Relaxed crystal structures

BaZnOSe (P63mc), relaxed in r2SCAN+rVV10:
{"group": "P6_3mc", "cell": {"a": 4.147, "c": 12.161}, "sites": [["Ba", "2b", "1/3", "2/3", 0], ["Zn", "2a", 0, 0, 0.2213], ["O", "2a", 0, 0, 0.0665], ["Se", "2b", "1/3", "2/3", 0.2921]]}

BaZnOSe (Cmcm), relaxed in r2SCAN+rVV10:
{"group": "Cmcm", "cell": {"a": 4.065, "b": 13.142, "c": 6.151}, "sites": [["Ba", "4c", 0, 0.3983, 0.25], ["Zn", "4c", 0, 0.0944, 0.25], ["O", "4a", 0, 0, 0], ["Se", "4c", 0, 0.695, 0.25]]}

BaZnOSe (Cmcm), relaxed in r2SCANh:
{"group": "Cmcm", "cell": {"a": 4.082, "b": 13.235, "c": 6.179}, "sites": [["Ba", "4c", 0, 0.3978, 0.25], ["Zn", "4c", 0, 0.0929, 0.25], ["O", "4a", 0, 0, 0], ["Se", "4c", 0, 0.6934, 0.25]]}
